Relaxed structures: amorphous Co72Ta16Zr12

A learned potential made each cell by melting and quenching, and DFT then relaxed it at 0 K.

A cell of the glass, with its volume free (Co72Ta16Zr12), relaxed in r2SCAN:
100
Lattice="10.9778 0 0 0 10.9778 0 0 0 10.9778" pbc="T T T"
Co 0.406 0.625 0.027
Co 5.85 8.078 0.104
Co 10.15 9.379 0.147
Ta 6.606 0.838 0.162
Co 2.314 5.798 0.257
Co 10.754 5.073 0.616
Zr 8.674 7.23 0.707
Co 7.596 9.648 0.717
Ta 1.6 3.24 0.831
Ta 0.704 7.459 0.854
Co 9.833 2.68 1.015
Co 9.044 0.488 1.103
Co 1.59 9.758 1.083
Co 6.336 6.048 1.245
Co 2.562 0.953 1.306
Zr 4.437 10.127 1.435
Co 4.139 4.845 1.57
Co 7.488 2.638 1.727
Ta 4.547 2.368 1.776
Co 8.571 4.787 2.049
Co 3.208 7.73 1.989
Co 0.391 1.146 2.261
Co 6.363 8.215 2.344
Co 6.511 0.289 2.624
Ta 10.437 9.735 2.612
Co 6.244 4.355 2.723
Co 10.177 6.366 2.863
Zr 2.028 5.504 2.991
Co 8.059 9.441 3.12
Co 2.345 2.705 3.195
Co 0.993 7.924 3.199
Zr 10.749 3.648 3.294
Co 2.355 9.972 3.321
Co 7.681 6.52 3.36
Ta 4.825 6.541 3.516
Zr 8.833 1.246 3.616
Co 3.97 0.722 3.794
Co 4.856 9.15 3.848
Co 8.277 3.868 4.14
Co 4.129 4.028 4.111
Ta 6.021 2.322 4.238
Co 2.875 7.793 4.545
Zr 0.735 0.749 4.799
Ta 9.351 7.777 4.88
Co 9.55 10.143 4.959
Co 6.699 7.993 5.057
Ta 6.788 10.499 5.114
Co 0.699 6.536 5.178
Co 0.843 9.103 5.176
Co 1.291 4.055 5.398
Zr 6.501 5.232 5.427
Co 10.043 2.646 5.653
Ta 3.569 9.956 5.798
Ta 3.311 5.582 5.907
Zr 3.058 2.217 5.99
Co 7.615 2.591 6.073
Co 5.215 0.982 6.233
Ta 9.586 4.962 6.194
Co 4.742 7.551 6.407
Co 8.999 0.709 6.501
Co 5.202 3.449 6.511
Co 1.912 7.958 6.874
Co 8.278 9.507 7.041
Co 10.632 9.785 7.132
Co 10.425 7.435 7.167
Co 5.808 9.501 7.343
Co 0.951 5.651 7.35
Co 1.853 10.652 7.405
Co 0.083 1.137 7.465
Co 0.433 3.431 7.509
Zr 7.586 7.073 7.494
Co 2.853 4.084 7.819
Co 9.214 2.619 7.941
Co 4.052 0.357 8.15
Zr 6.75 0.984 8.158
Ta 7.283 4.098 8.189
Co 5.098 5.354 8.17
Co 3.468 9.028 8.3
Co 4.661 2.751 8.575
Co 9.584 5.369 8.803
Ta 2.863 6.513 8.794
Co 5.254 7.661 8.821
Co 9.417 8.18 9.116
Zr 1.958 1.804 9.159
Zr 9.412 0.126 9.338
Ta 0.965 9.158 9.329
Co 7.298 9.096 9.403
Co 1.155 4.508 9.518
Co 0.376 6.722 9.527
Co 10.541 2.883 9.838
Co 5.186 10.045 9.768
Co 6.997 6.183 9.852
Co 8.149 2.345 10.179
Co 3.499 4.007 10.157
Co 2.837 10.556 10.191
Co 4.323 1.413 10.423
Co 4.62 6.132 10.637
Co 3.376 8.252 10.634
Ta 5.956 3.77 10.723
Co 8.508 4.522 10.776

A cell of the glass, with its volume free (Co72Ta16Zr12), relaxed in r2SCAN:
100
Lattice="10.9749 0 0 0 10.9749 0 0 0 10.9749" pbc="T T T"
Co 5.198 4.328 0.105
Co 9.371 5.544 0.068
Co 0.006 0.544 0.332
Co 8.63 7.778 0.314
Zr 10.506 3.168 0.635
Co 7.776 3.746 0.587
Co 4.326 9.013 0.641
Co 0.66 9.323 0.728
Co 0.892 5.453 0.774
Co 6.336 1.941 1.07
Co 7.179 6.058 1.084
Co 1.83 1.969 1.392
Co 6.891 8.716 1.526
Co 4.918 6.489 1.648
Co 10.578 7.285 1.779
Zr 2.347 7.479 1.862
Co 9.73 9.439 1.925
Ta 8.044 0.193 2.012
Zr 2.905 4.206 2.002
Co 5.445 10.822 2.033
Zr 2.722 10.628 2.296
Co 4.28 1.955 2.41
Co 8.516 2.63 2.603
Zr 6.101 4.112 2.71
Zr 9.206 5.288 2.664
Zr 10.836 0.966 2.96
Co 0.419 3.604 3.206
Ta 4.989 8.582 3.208
Co 6.519 6.545 3.31
Co 0.874 5.951 3.384
Co 8.264 8.173 3.4
Co 0.654 8.924 3.377
Co 6.413 1.481 3.559
Co 2.266 2.049 3.861
Co 6.985 10.091 4.025
Co 4.341 0.312 4.291
Zr 3.725 5.94 4.339
Co 2.882 8.728 4.352
Co 9.743 10.032 4.397
Co 4.68 3.043 4.526
Co 10.135 7.507 4.616
Co 8.556 1.007 4.682
Co 1.604 10.861 4.685
Co 9.598 3.129 4.781
Co 7.989 5.611 4.826
Co 7.242 3.219 4.99
Co 10.347 5.27 5.164
Co 1.491 4.059 5.298
Co 1.485 7.184 5.325
Co 6.59 7.625 5.344
Co 5.237 9.589 5.535
Co 5.821 5.25 5.683
Ta 0.291 1.549 6.041
Ta 6.334 0.863 6.102
Co 0.29 9.198 6.054
Ta 3.354 1.763 6.215
Ta 8.187 9.383 6.249
Co 4.468 7.408 6.326
Co 3.672 4.173 6.377
Co 8.721 6.987 6.558
Zr 2.966 9.808 6.74
Co 8.46 2.131 6.893
Co 5.7 3.083 6.879
Co 2.644 6.071 6.976
Co 10.348 3.694 7.105
Ta 7.855 4.608 7.193
Co 9.872 10.88 7.211
Ta 0.011 6.148 7.348
Co 6.569 6.815 7.673
Ta 1.671 3.556 7.908
Co 1.556 8.024 7.859
Ta 5.791 9.271 7.865
Co 10.053 8.497 8.05
Co 4.937 0.751 8.169
Co 7.695 0.149 8.32
Co 2.458 0.927 8.324
Zr 4.787 5.176 8.494
Co 3.94 2.849 8.718
Co 3.861 7.663 8.659
Ta 0.762 10.21 8.816
Ta 10.144 1.701 8.873
Co 8.848 6.435 8.885
Co 7.842 8.607 8.896
Zr 6.634 2.507 9.215
Co 1.989 6.05 9.236
Co 8.949 3.794 9.304
Co 3.87 10.019 9.387
Co 0.07 4.688 9.472
Co 7.13 5.266 9.847
Co 1.426 2.079 9.997
Ta 0.022 7.403 10.131
Ta 9.251 10.07 10.247
Ta 6.009 7.447 10.287
Co 2.349 8.452 10.304
Co 2.585 4.083 10.415
Zr 6.29 10.595 10.516
Co 8.481 1.51 10.835
Co 3.572 6.303 10.825
Co 2.251 10.89 10.79
Ta 3.979 1.701 10.89

A cell of the glass, with its volume free (Co72Ta16Zr12), relaxed in r2SCAN:
100
Lattice="10.9813 0 0 0 10.9813 0 0 0 10.9813" pbc="T T T"
Co 2.946 4.226 0.203
Co 4.056 0.162 0.598
Co 7.994 5.938 0.644
Co 2.879 8.896 0.565
Co 5.455 4.257 0.73
Co 2.298 1.923 0.805
Ta 5.419 8.789 0.849
Co 3.996 6.323 0.873
Co 6.996 10.685 0.859
Co 10.213 7.475 0.972
Co 10.223 4.976 1.216
Ta 9.848 10.256 1.641
Co 1.662 10.645 1.593
Co 8.465 1.453 1.686
Ta 5.72 1.895 1.823
Co 7.59 3.962 1.866
Co 1.093 3.717 2.049
Co 7.767 8.246 2.019
Co 0.285 1.44 2.197
Co 0.993 8.443 2.226
Co 1.024 6.128 2.315
Ta 5.966 6.086 2.471
Ta 3.568 3.924 2.575
Co 4.889 10.634 2.625
Co 2.981 1.201 3.011
Ta 9.684 3.25 3.013
Co 3.353 6.789 2.973
Zr 9.127 6.416 3.215
Co 5.9 8.434 3.332
Zr 7.376 10.643 3.385
Co 5.758 3.829 3.512
Co 7.457 2.228 3.847
Co 9.73 9.004 3.772
Zr 3.184 9.192 3.78
Co 9.599 0.949 4.041
Co 2.144 5.09 4.105
Ta 0.633 10.541 4.147
Co 5.154 1.39 4.268
Co 10.764 4.825 4.544
Zr 1.166 2.566 4.601
Co 8.005 4.411 4.585
Ta 0.699 7.394 4.571
Co 6.874 6.237 4.909
Co 3.719 3.006 5.133
Ta 4.56 5.354 5.105
Co 5.289 10.205 5.111
Co 5.087 7.823 5.34
Co 2.9 0.468 5.398
Zr 7.769 8.49 5.47
Co 2.833 7.139 5.605
Co 6.177 3.028 5.748
Co 7.165 0.649 5.849
Co 9.645 10.661 6.003
Zr 9.081 2.579 6.169
Co 1.521 9.529 6.243
Ta 1.96 4.914 6.442
Co 10.275 8.475 6.374
Co 0.531 1.018 6.601
Zr 9.601 5.919 6.566
Ta 4.863 1.142 6.936
Co 7.237 4.648 6.997
Co 2.596 2.366 7.1
Ta 3.798 9.052 7.064
Co 6.262 9.824 7.22
Co 1.139 7.469 7.35
Co 0.327 3.326 7.488
Co 4.664 3.996 7.487
Zr 5.712 6.685 7.599
Co 2.57 0.103 7.843
Co 8.283 0.228 7.877
Co 8.378 8.775 7.931
Co 6.877 2.315 8.101
Co 3.071 6.429 8.103
Co 9.2 4.109 8.508
Co 0.448 5.482 8.476
Zr 10.857 10.28 8.531
Co 9.897 1.826 8.721
Co 8.013 6.572 8.735
Co 2.463 4.131 8.803
Co 1.375 1.756 8.976
Co 10.449 7.708 8.978
Co 2.067 8.804 9.052
Co 6.157 8.563 9.19
Co 4.156 10.1 9.408
Ta 6.391 0.083 9.506
Ta 6.737 4.387 9.477
Co 4.323 5.275 9.675
Zr 4.171 2.313 9.757
Co 4.06 7.691 9.781
Co 9.727 5.746 10.065
Co 2.108 10.938 10.253
Co 8.805 0.488 10.361
Ta 0.625 3.615 10.392
Zr 8.375 8.662 10.496
Zr 1.596 6.583 10.638
Co 6.116 6.647 10.607
Co 6.853 2.153 10.74
Co 0.02 1.037 10.9
Ta 9.008 3.092 10.875
Co 0.454 9.241 10.893

A cell of the glass, with its volume free (Co72Ta16Zr12), relaxed in r2SCAN:
100
Lattice="10.9719 0 0 0 10.9719 0 0 0 10.9719" pbc="T T T"
Co 9.111 2.237 0.044
Co 10.729 0.348 0.082
Co 5.063 3.455 0.313
Co 9.6 8.908 0.299
Co 5.093 7.367 0.364
Co 1.182 9.046 0.39
Co 1.142 4.567 0.49
Co 6.014 9.992 0.554
Co 7.396 4.106 0.832
Zr 6.711 1.472 0.89
Co 2.019 0.823 1.012
Co 2.585 6.77 1.073
Ta 3.655 9.355 1.186
Zr 8.113 6.664 1.327
Ta 0.195 2.534 1.608
Co 9.75 4.58 1.625
Co 9.109 0.761 1.928
Co 4.099 1.352 1.876
Co 5.463 5.539 1.889
Co 10.384 7.866 2.116
Ta 7.954 9.706 2.189
Zr 3.134 3.845 2.304
Co 5.995 8.177 2.296
Co 8.377 2.824 2.55
Zr 0.17 10.403 2.518
Co 5.868 3.251 2.656
Ta 0.933 5.953 2.689
Co 1.889 8.487 2.735
Co 5.482 10.583 2.87
Co 3.753 6.7 3.076
Co 7.458 4.909 3.226
Co 9.651 5.878 3.53
Co 1.62 1.643 3.621
Ta 3.067 10.66 3.69
Co 8.447 7.786 3.809
Co 10.156 1.463 3.942
Ta 7.197 1.078 4.063
Co 4.578 1.941 4.12
Co 0.67 3.786 4.093
Co 4.417 8.676 4.14
Ta 6.191 6.807 4.332
Co 10.709 8.318 4.347
Co 4.695 4.562 4.515
Co 6.767 9.363 4.511
Co 9.096 10.37 4.599
Co 2.381 5.388 4.73
Ta 9.267 3.631 4.754
Co 2.04 7.726 4.787
Co 6.767 3.476 4.983
Co 0.865 10.421 5.101
Co 2.767 3.088 5.228
Co 5.033 10.815 5.366
Co 8.176 5.72 5.497
Ta 10.879 6.081 5.638
Co 4.091 6.734 5.719
Co 2.893 0.894 5.841
Co 8.555 1.679 6.068
Ta 0.381 1.817 6.126
Zr 8.704 8.235 6.434
Co 5.717 8.37 6.459
Ta 5.165 2.379 6.612
Co 0.428 8.601 6.576
Zr 3.162 9.178 6.607
Co 1.177 4.164 6.706
Co 3.556 4.637 6.763
Ta 5.989 5.388 6.845
Ta 7.037 10.794 6.774
Co 9.948 10.76 6.824
Co 2.043 6.563 6.922
Co 9.954 3.849 7.262
Co 7.628 3.525 7.351
Co 1.456 10.956 7.521
Co 4.246 0.293 7.84
Co 2.754 2.418 7.825
Co 8.544 5.724 7.753
Co 10.814 6.619 8.161
Co 6.936 7.452 8.175
Co 4.212 6.691 8.333
Ta 8.793 1.421 8.637
Co 1.585 8.164 8.595
Co 7.962 9.612 8.638
Co 4.515 4.207 8.8
Zr 10.496 9.656 9.018
Zr 1.988 5.004 9.06
Co 6.5 0.559 9.234
Co 4.778 2.062 9.188
Zr 5.173 9.192 9.158
Zr 0.625 2.059 9.345
Co 6.916 3.042 9.5
Co 8.958 7.283 9.491
Ta 2.38 10.535 9.712
Zr 9.547 4.457 9.941
Zr 6.422 5.648 9.895
Co 3.105 7.82 10.117
Co 2.904 2.748 10.617
Co 7.282 8.383 10.628
Co 4.347 0.534 10.729
Co 8.366 10.775 10.71
Ta 0.231 6.88 10.832
Co 3.812 5.335 10.87
